Relaxed structures from a DFT study of S at the asymmetric 52.2° grain boundary (3 -4 0)/(2 -11 10) (Σ75) in CsCl-type NiAl

They can include metastable forms and reference structures, such as a clean host or a free molecule. Learned potentials proposed many of the starting structures, and made any amorphous part.

A form of the boundary (Al155Ni155S8), relaxed in r2SCAN:
318
Lattice="8.5913 0 0.0033 -2.8638 14.3188 0.0007 -0.679 -12.9927 31.448" pbc="T T T"
Al 0 0 0
Al 2.87 0.003 0.001
Al 5.734 0.001 0
Ni -1.433 12.317 0.139
Ni 1.444 12.294 0.145
Ni 4.293 12.293 0.147
Al 0.004 10.304 0.43
Al 2.873 10.291 0.439
Al 5.725 10.3 0.423
Ni -1.431 8.294 0.765
Ni 1.435 8.293 0.774
Ni 4.298 8.272 0.794
Al 0.002 6.298 1.21
Al 2.849 6.3 1.212
Al 5.733 6.298 1.208
Ni 1.431 4.296 1.579
Ni 4.282 4.305 1.551
Ni 7.161 4.302 1.566
Al -0.008 2.302 1.866
Al 2.875 2.302 1.876
Al 5.718 2.301 1.857
Ni 7.154 0.295 2.047
Ni 1.443 0.305 2.064
Ni 4.294 0.284 2.07
Al 0.005 12.6 2.167
Al 2.865 12.586 2.178
Al 5.734 12.606 2.17
Ni -1.439 10.586 2.383
Ni 1.441 10.558 2.417
Ni 4.311 10.565 2.412
Al -0.03 8.581 2.747
Al 5.767 8.584 2.749
Al 2.864 8.573 2.782
Ni 1.4 6.589 3.236
Ni 4.299 6.604 3.202
Ni -1.415 6.584 3.25
Al 5.702 4.604 3.513
Al 0.001 4.578 3.556
Al 2.858 4.61 3.553
Ni 1.449 2.597 3.914
Ni 7.1 2.625 3.937
Ni 4.332 2.626 3.959
Al 0.006 0.619 4.077
Al 2.882 0.606 4.137
Al 5.709 0.623 4.094
Ni 1.447 -1.406 4.186
Ni 4.299 -1.411 4.172
Ni 7.164 -1.389 4.15
Al -0.017 10.897 4.342
Al 2.922 10.821 4.401
Al 5.74 10.905 4.379
Ni 1.315 8.876 4.656
Ni 4.433 8.875 4.672
Ni -1.414 8.866 4.81
Al 5.723 6.918 5.178
Al 2.849 6.987 5.221
Al -0.01 6.906 5.315
Ni -1.492 4.822 5.442
Ni 1.435 4.949 5.492
Ni 4.255 4.897 5.475
Al -0.009 2.841 5.889
Al 2.856 2.898 5.915
Al 5.776 -1.107 6.132
Ni 7.189 0.867 6.112
Al 0.015 -1.12 6.158
Ni 1.429 0.917 6.172
Al 5.709 2.835 6.178
Ni 1.49 11.297 6.155
Al 2.798 -1.203 6.271
Ni 4.243 0.856 6.318
Ni -1.438 11.071 6.279
Ni 4.346 11.275 6.349
Ni 2.879 9.197 6.478
Al 0.309 9.393 6.744
Al 5.536 9.253 6.779
S 5.705 5.352 7.121
S 0.892 4.432 7.572
Al 5.513 -3.357 8.145
S -0.26 7.399 8.089
Ni 2.978 -2.767 8.263
Al 0.523 -2.507 8.308
Ni 6.956 -1.307 8.258
Al -0.198 0.644 8.307
S 3.332 8.167 8.257
Al 4.472 -0.739 8.396
Ni 2.139 -0.095 8.398
Ni 5.992 1.347 8.371
Ni -1.351 9.378 8.382
Al 3.653 1.921 8.539
Ni 1.344 2.458 8.507
Al -1.175 3.305 8.86
Ni 5.014 4.011 8.935
Al 2.648 4.627 9.153
Al -2.199 6.141 9.323
Ni 0.102 5.458 9.358
Ni 4.019 6.58 9.604
Al 1.556 7.398 9.648
Al 5.371 8.754 9.742
Ni 2.901 9.435 10.045
Al 0.521 10.021 10.033
Al 7.257 -2.931 10.224
Ni 4.895 -2.31 10.229
Ni 1.055 -3.554 10.304
Al 2.524 -1.605 10.318
Ni 0.153 -0.978 10.293
Al 6.375 -0.276 10.396
Ni 4.013 0.378 10.515
Al 1.625 1.02 10.543
Ni -0.725 1.653 10.57
Al 5.488 2.356 10.706
Ni 3.099 2.959 10.815
Al 0.701 3.651 10.955
Ni -1.67 4.407 11.006
Al 4.507 4.965 11.228
Ni 2.062 5.697 11.282
Al -0.325 6.418 11.499
Ni 5.831 7.046 11.538
Al 3.487 7.716 11.723
Ni 1.12 8.429 11.809
Al -1.303 9.029 11.855
Ni 7.762 -4.587 11.974
Al 5.349 -3.853 12.133
Ni 2.93 -3.215 12.207
Al 0.548 -2.51 12.308
Ni 6.759 -1.841 12.347
Al 4.403 -1.215 12.396
Ni 2.02 -0.553 12.481
Al -0.34 0.109 12.511
Ni 5.879 0.77 12.611
Al 3.506 1.411 12.712
Ni 1.134 2.058 12.798
Al -1.24 2.743 12.845
Ni 4.977 3.368 12.966
Al 2.579 4.047 13.075
Ni 0.203 4.713 13.187
Al -2.2 5.393 13.302
Ni 3.996 6.044 13.413
Al 1.597 6.743 13.541
Ni -0.808 7.448 13.627
Al 5.382 8.102 13.762
Ni 5.837 -5.515 13.863
Al 3.449 -4.846 13.981
Ni 1.048 -4.181 14.054
Al 7.254 -3.495 14.156
Ni 4.849 -2.806 14.264
Al 2.476 -2.16 14.349
Ni 0.096 -1.473 14.441
Al 6.316 -0.827 14.512
Ni 3.942 -0.183 14.595
Al 1.571 0.481 14.664
Ni -0.8 1.142 14.73
Al 5.419 1.785 14.822
Ni 3.041 2.438 14.929
Al 0.662 3.115 14.995
Ni -1.723 3.762 15.098
Al 4.491 4.439 15.199
Ni 2.111 5.108 15.291
Al -0.295 5.785 15.392
Ni -2.676 6.453 15.515
Al 3.504 7.144 15.615
Ni 3.962 -6.494 15.724
Al 1.556 -5.814 15.834
Ni 7.736 -5.123 15.934
Al 5.356 -4.455 16.057
Ni 2.95 -3.778 16.158
Al 0.57 -3.109 16.25
Ni 6.784 -2.432 16.351
Al 4.399 -1.785 16.454
Ni 2.02 -1.108 16.52
Al -0.358 -0.455 16.627
Ni 5.86 0.188 16.719
Al 3.49 0.849 16.786
Ni 1.119 1.513 16.854
Al -1.256 2.157 16.938
Ni 4.965 2.803 17.008
Al 2.585 3.49 17.1
Ni 0.212 4.136 17.186
Al -2.193 4.825 17.293
Ni 4.013 5.512 17.395
Al 1.612 6.176 17.469
Ni -0.777 6.845 17.586
Al -0.322 -6.772 17.688
Ni 5.869 -6.117 17.822
Al 3.463 -5.413 17.908
Ni 1.064 -4.714 18.036
Al 7.26 -4.063 18.147
Ni 4.858 -3.383 18.262
Al 2.481 -2.717 18.374
Ni 0.084 -2.038 18.483
Al 6.3 -1.413 18.604
Ni 3.926 -0.728 18.651
Al 1.555 -0.081 18.737
Ni -0.818 0.56 18.838
Al 5.401 1.221 18.938
Ni 3.041 1.883 18.969
Al 0.657 2.545 19.053
Ni -1.699 3.171 19.103
Al 4.513 3.84 19.141
Ni 2.13 4.545 19.242
Al -0.289 5.183 19.316
Ni -2.701 5.917 19.475
Al 6.363 -7.699 19.595
Ni 3.941 -7.099 19.64
Al 1.573 -6.386 19.726
Ni -0.77 -5.716 19.912
Al 5.386 -5.088 19.951
Ni 2.998 -4.366 20.167
Al 0.553 -3.635 20.221
Ni 6.73 -3.077 20.443
Al 4.359 -2.321 20.494
Ni 1.962 -1.629 20.634
Al -0.428 -1.026 20.743
Ni 5.786 -0.323 20.88
Al 3.436 0.31 20.906
Ni 1.048 0.953 20.934
Al -1.314 1.606 21.053
Al 2.536 2.935 21.132
Ni 4.006 4.884 21.145
Ni 4.908 2.308 21.156
Ni 0.166 3.64 21.22
Al -2.197 4.261 21.225
Al 4.54 -8.691 21.416
Ni 2.159 -8.105 21.404
Al -0.311 -7.424 21.708
Al 3.505 -6.068 21.801
Ni 1.042 -5.25 21.845
Al -1.332 -4.811 22.123
Ni 4.959 -4.128 22.091
Al 2.413 -3.297 22.296
Ni 0.047 -2.681 22.514
Al 6.236 -1.975 22.589
Ni 3.717 -1.128 22.942
Al 1.407 -0.591 22.91
Ni 6.412 -8.048 23.068
Ni -0.932 -0.017 23.078
Al 5.259 0.686 23.142
Ni 2.922 1.425 23.051
Al 0.589 2.069 23.053
Al 4.538 3.838 23.141
S 1.729 -6.837 23.193
Ni -1.895 2.637 23.191
Ni 2.083 4.097 23.186
Al -0.453 4.687 23.304
S 5.321 -6.069 23.36
S 4.168 -3.102 23.877
S -0.645 -4.022 24.328
Al 4.752 -8.063 24.705
Al -0.476 -7.923 24.67
Ni 2.182 -7.867 24.971
Ni 0.714 -9.945 25.101
Ni 0.817 0.474 25.131
Ni 6.498 -9.741 25.17
Al 2.263 2.533 25.178
Ni 3.571 -9.967 25.294
Al -0.648 -1.505 25.272
Ni 3.632 0.413 25.277
Ni -2.129 0.463 25.337
Al -0.716 2.437 25.317
Al 5.045 2.45 25.291
Al 2.204 -1.567 25.534
Al 5.069 -1.511 25.56
Ni 0.805 -3.567 25.975
Ni 3.626 -3.618 25.957
Ni 6.553 -3.492 26.007
Al 5.071 -5.576 26.134
Al 2.212 -5.657 26.228
Al -0.663 -5.588 26.271
Ni 6.475 -7.536 26.639
Ni 0.628 -7.545 26.777
Ni 3.745 -7.546 26.793
Al 2.138 -9.49 27.048
Al -0.679 -9.575 27.07
Al 5.078 -9.567 27.107
Al 2.179 0.725 27.312
Ni -2.103 2.719 27.299
Ni 0.762 2.741 27.277
Ni 3.614 2.736 27.263
Al -0.649 0.707 27.355
Al 5.054 0.711 27.372
Ni -2.039 -1.295 27.512
Ni 0.729 -1.296 27.49
Ni 3.612 -1.267 27.535
Al -0.641 -3.274 27.936
Al 2.203 -3.28 27.896
Al 5.059 -3.248 27.893
Ni 0.762 -5.274 28.248
Ni 3.661 -5.259 28.213
Ni 6.475 -5.254 28.199
Al -0.707 -7.254 28.7
Al 5.091 -7.251 28.702
Al 2.196 -7.243 28.667
Ni 0.75 -9.235 29.037
Ni 3.62 -9.228 29.032
Ni 6.499 -9.256 29.066
Al -0.674 -11.276 29.279
Al 2.196 -11.256 29.271
Al 5.056 -11.269 29.282
Ni -2.093 1.035 29.402
Ni 0.766 1.046 29.379
Ni 3.617 1.025 29.385
Al -0.658 -0.971 29.593
Al 2.185 -0.972 29.573
Al 5.069 -0.972 29.583
Ni -2.101 -2.972 29.883
Ni 0.779 -2.975 29.899
Ni 3.629 -2.966 29.87
Al -0.673 -4.968 30.242
Al 2.212 -4.97 30.238
Al 5.058 -4.968 30.239
Ni 3.626 -6.962 30.676
Ni 6.492 -6.964 30.684
Ni 0.763 -6.942 30.655
Al -0.664 -8.97 31.026
Al 2.187 -8.961 31.01
Al 5.057 -8.974 31.019
Ni 0.768 -10.963 31.302
Ni 3.617 -10.964 31.304
Ni 6.494 -10.987 31.31

A form of the boundary (Al155Ni155S8), relaxed in r2SCAN:
318
Lattice="8.5913 0 0.0016 -2.8638 14.3188 0.0055 -0.6164 -12.809 31.3593" pbc="T T T"
Al 0 0 0
Al 2.872 0.001 0.001
Ni -1.43 12.313 0.155
Ni 1.442 12.294 0.152
Ni 4.293 12.298 0.158
Al 5.726 10.298 0.443
Al 0.007 10.298 0.451
Al 2.873 10.29 0.452
Ni -1.432 8.287 0.789
Ni 1.435 8.288 0.79
Ni 4.299 8.273 0.798
Al 0.004 6.299 1.209
Al 2.853 6.3 1.211
Al 5.726 6.3 1.205
Ni 4.28 4.302 1.539
Ni 7.156 4.299 1.533
Ni 1.437 4.292 1.561
Al -0.009 2.298 1.845
Al 5.718 2.3 1.842
Al 2.874 2.298 1.861
Ni 1.446 0.296 2.049
Ni 7.152 0.293 2.038
Ni 4.292 0.283 2.067
Al 0.005 12.592 2.172
Al 2.862 12.585 2.176
Al 5.738 12.602 2.177
Ni 1.444 10.549 2.433
Ni -1.438 10.572 2.413
Ni 4.312 10.567 2.425
Al -0.015 8.578 2.783
Al 2.872 8.571 2.788
Al 5.747 8.581 2.78
Ni -1.42 6.595 3.24
Ni 4.282 6.596 3.235
Ni 1.421 6.592 3.26
Al -0.008 4.578 3.508
Al 2.851 4.598 3.547
Al 5.713 4.599 3.488
Ni 1.44 2.594 3.889
Ni 4.328 2.623 3.939
Ni 7.107 2.613 3.912
Ni 7.158 -1.39 4.135
Al 0.006 0.613 4.054
Al 2.883 0.606 4.122
Al 5.707 0.623 4.081
Ni 1.455 -1.407 4.181
Ni 4.299 -1.414 4.158
Al 2.925 10.832 4.402
Al -0.005 10.891 4.361
Al 5.733 10.903 4.393
Ni 1.388 8.873 4.705
Ni 4.369 8.877 4.727
Ni -1.427 8.887 4.82
Al 5.731 6.922 5.178
Al -0.027 6.924 5.293
Al 2.848 6.938 5.295
Ni -1.459 4.812 5.406
Ni 4.291 4.86 5.438
Ni 1.367 4.919 5.452
Al -0.012 2.825 5.868
Al 2.844 2.901 5.902
Al 0.003 -1.118 6.126
Al 5.768 -1.103 6.112
Ni 1.424 0.913 6.133
Ni 7.183 0.86 6.096
Al 5.717 2.834 6.135
Ni 1.52 11.286 6.16
Al 2.815 -1.193 6.254
Ni 4.246 0.872 6.313
Ni -1.437 11.09 6.286
Ni 4.321 11.276 6.352
Ni 2.918 9.182 6.699
Al 5.53 9.281 6.805
Al 0.324 9.409 6.763
S 5.746 5.311 7.08
S 0.852 4.474 7.555
S 3 7.25 7.687
S -0.388 7.426 8.064
Al 5.527 -3.288 8.165
Ni 2.988 -2.686 8.244
Ni 6.98 -1.234 8.22
Al 0.563 -2.404 8.296
Al -0.165 0.703 8.274
Ni 6.035 1.423 8.349
Al 4.504 -0.668 8.376
Ni 2.19 0 8.36
Ni 1.404 2.508 8.388
Ni -1.337 9.46 8.375
Al 3.706 2.006 8.514
Al -1.154 3.388 8.831
Ni 5.024 4.084 8.927
Al 2.658 4.753 9.094
Ni 0.098 5.54 9.335
Al 6.374 6.243 9.272
Ni 4.057 6.827 9.548
Al 1.555 7.501 9.515
Al 5.384 8.882 9.721
Ni 2.956 9.465 9.992
Al 0.578 10.093 9.981
Al 7.29 -2.856 10.174
Ni 4.923 -2.212 10.223
Ni 1.109 -3.45 10.276
Al 2.561 -1.505 10.287
Ni 0.182 -0.887 10.268
Al 6.403 -0.191 10.358
Ni 4.038 0.481 10.482
Al 1.654 1.127 10.496
Ni -0.699 1.736 10.538
Al 5.514 2.448 10.68
Ni 3.126 3.083 10.756
Al 0.715 3.752 10.922
Ni -1.669 4.505 10.968
Al 4.508 5.101 11.162
Ni 2.067 5.803 11.215
Al -0.313 6.514 11.456
Ni 5.848 7.139 11.504
Al 3.508 7.813 11.667
Ni 1.149 8.501 11.748
Al -1.272 9.118 11.805
Ni 7.793 -4.48 11.944
Al 5.386 -3.783 12.07
Ni 2.984 -3.129 12.157
Al 0.588 -2.416 12.273
Ni 6.789 -1.767 12.294
Al 4.433 -1.118 12.361
Ni 2.049 -0.446 12.439
Al -0.314 0.202 12.475
Ni 5.905 0.862 12.57
Al 3.532 1.522 12.668
Ni 1.158 2.162 12.754
Al -1.217 2.841 12.811
Ni 5.003 3.488 12.908
Al 2.602 4.156 13.026
Ni 0.224 4.814 13.152
Al -2.177 5.493 13.264
Ni 4.022 6.151 13.369
Al 1.623 6.836 13.494
Ni -0.776 7.542 13.593
Al 5.415 8.198 13.718
Ni 5.87 -5.43 13.806
Al 3.483 -4.759 13.926
Ni 1.092 -4.089 14.013
Al 7.288 -3.402 14.113
Ni 4.881 -2.72 14.208
Al 2.512 -2.064 14.301
Ni 0.128 -1.379 14.399
Al 6.345 -0.736 14.46
Ni 3.972 -0.08 14.546
Al 1.599 0.579 14.62
Ni -0.777 1.235 14.696
Al 5.443 1.89 14.773
Ni 3.063 2.542 14.88
Al 0.685 3.212 14.957
Ni -1.697 3.861 15.063
Al 4.514 4.541 15.152
Ni 2.136 5.205 15.25
Al -0.269 5.884 15.356
Ni -2.65 6.556 15.477
Al 3.53 7.24 15.571
Ni 3.99 -6.398 15.677
Al 1.587 -5.717 15.789
Ni 7.767 -5.033 15.883
Al 5.387 -4.361 16.003
Ni 2.982 -3.682 16.11
Al 0.603 -3.018 16.207
Ni 6.814 -2.338 16.296
Al 4.432 -1.689 16.402
Ni 2.054 -1.019 16.479
Al -0.326 -0.367 16.587
Ni 5.894 0.288 16.663
Al 3.519 0.944 16.739
Ni 1.145 1.603 16.814
Al -1.228 2.258 16.899
Ni 4.99 2.902 16.96
Al 2.605 3.587 17.058
Ni 0.236 4.243 17.151
Al -2.171 4.925 17.246
Ni 4.025 5.612 17.346
Al 1.634 6.282 17.434
Al -0.298 -6.675 17.641
Ni -0.753 6.953 17.554
Ni 5.893 -6.019 17.766
Al 3.494 -5.313 17.865
Ni 1.096 -4.628 17.99
Al 7.294 -3.97 18.095
Ni 4.893 -3.291 18.207
Al 2.515 -2.633 18.334
Ni 0.115 -1.965 18.451
Al 6.334 -1.318 18.549
Ni 3.959 -0.639 18.606
Al 1.585 0.001 18.692
Ni -0.788 0.661 18.789
Al 5.431 1.321 18.884
Ni 3.068 1.969 18.921
Al 0.684 2.641 18.998
Ni -1.672 3.29 19.066
Al 4.529 3.939 19.086
Ni 2.133 4.652 19.202
Al -0.269 5.306 19.29
Ni -2.676 6.003 19.416
Al 6.389 -7.595 19.554
Ni 3.968 -6.978 19.611
Al 1.609 -6.29 19.692
Ni -0.731 -5.616 19.856
Al 5.43 -4.991 19.904
Ni 3.051 -4.28 20.144
Al 0.609 -3.578 20.198
Ni 6.787 -2.982 20.391
Al 4.402 -2.229 20.438
Ni 1.991 -1.56 20.604
Al -0.397 -0.925 20.68
Ni 5.816 -0.213 20.821
Al 3.463 0.396 20.863
Ni 1.08 1.042 20.878
Al -1.286 1.714 21.001
Ni 4.935 2.41 21.092
Al 2.556 3.028 21.072
Ni 0.195 3.735 21.137
Ni 4.008 4.973 21.083
Al -2.173 4.379 21.185
Al 4.54 -8.57 21.378
Ni 2.161 -7.942 21.367
Al -0.267 -7.359 21.639
Al 3.562 -5.978 21.845
Ni 1.06 -5.304 21.811
Ni 5.019 -4.017 22.024
Al -1.257 -4.72 22.088
Al 2.46 -3.23 22.265
Ni 0.093 -2.561 22.432
Al 6.271 -1.865 22.529
Al 1.412 -0.483 22.846
Ni 6.454 -7.937 22.984
Ni 3.713 -0.985 22.971
Ni -0.918 0.1 23.01
Ni 2.927 1.523 22.999
Al 0.613 2.191 22.983
Al 5.282 0.82 23.085
Ni -1.863 2.757 23.139
Al 4.554 3.927 23.064
Ni 2.129 4.209 23.115
Al -0.41 4.811 23.194
S 5.506 -5.903 23.296
S 2.117 -5.727 23.673
S 4.265 -2.951 23.804
S -0.629 -3.788 24.279
Al 4.793 -7.886 24.596
Al -0.413 -7.758 24.555
Ni 2.199 -7.66 24.661
Ni 0.796 -9.753 25.007
Ni 0.871 0.651 25.046
Ni 6.554 -9.567 25.074
Al 2.302 2.716 25.105
Ni 3.597 -9.763 25.2
Al -0.6 -1.311 25.225
Ni 3.693 0.61 25.226
Al -0.651 2.626 25.247
Al 5.114 2.641 25.234
Ni -2.066 0.663 25.263
Al 2.273 -1.378 25.458
Al 5.129 -1.302 25.492
Ni 3.75 -3.396 25.907
Ni 0.826 -3.337 25.921
Ni 6.576 -3.289 25.953
Al 2.269 -5.415 26.065
Al 5.144 -5.401 26.067
Al -0.614 -5.399 26.181
Ni 6.544 -7.364 26.54
Ni 0.748 -7.354 26.632
Ni 3.729 -7.35 26.655
Al -0.616 -9.38 26.966
Al 5.122 -9.368 26.998
Al 2.192 -9.309 26.957
Al 2.234 0.917 27.237
Ni -2.041 2.913 27.224
Ni 0.818 2.937 27.202
Ni 3.662 2.93 27.179
Al -0.59 0.9 27.278
Al 5.111 0.91 27.305
Ni -1.99 -1.09 27.448
Ni 0.789 -1.1 27.42
Ni 3.677 -1.071 27.471
Al 2.266 -3.075 27.812
Al -0.596 -3.076 27.872
Al 5.125 -3.055 27.851
Ni 0.835 -5.073 28.124
Ni 3.697 -5.069 28.1
Ni 6.538 -5.072 28.119
Al -0.63 -7.058 28.579
Al 5.132 -7.055 28.576
Al 2.245 -7.048 28.571
Ni 0.805 -9.044 28.934
Ni 3.673 -9.026 28.927
Ni 6.555 -9.049 28.947
Al -0.621 -11.079 29.183
Al 2.255 -11.062 29.184
Al 5.112 -11.069 29.187
Ni -2.035 1.23 29.321
Ni 0.825 1.24 29.292
Ni 3.671 1.227 29.31
Al -0.601 -0.777 29.517
Al 2.243 -0.775 29.498
Al 5.126 -0.775 29.514
Ni -2.039 -2.776 29.826
Ni 0.837 -2.779 29.82
Ni 3.681 -2.769 29.799
Al 2.264 -4.777 30.148
Al -0.609 -4.777 30.154
Al 5.113 -4.776 30.15
Ni 3.682 -6.765 30.569
Ni 6.549 -6.764 30.571
Ni 0.818 -6.75 30.562
Al -0.608 -8.775 30.916
Al 2.244 -8.767 30.907
Al 5.111 -8.775 30.908
Ni 0.824 -10.775 31.201
Ni 3.675 -10.771 31.208
Ni 6.547 -10.79 31.204
Al 5.109 -12.796 31.353
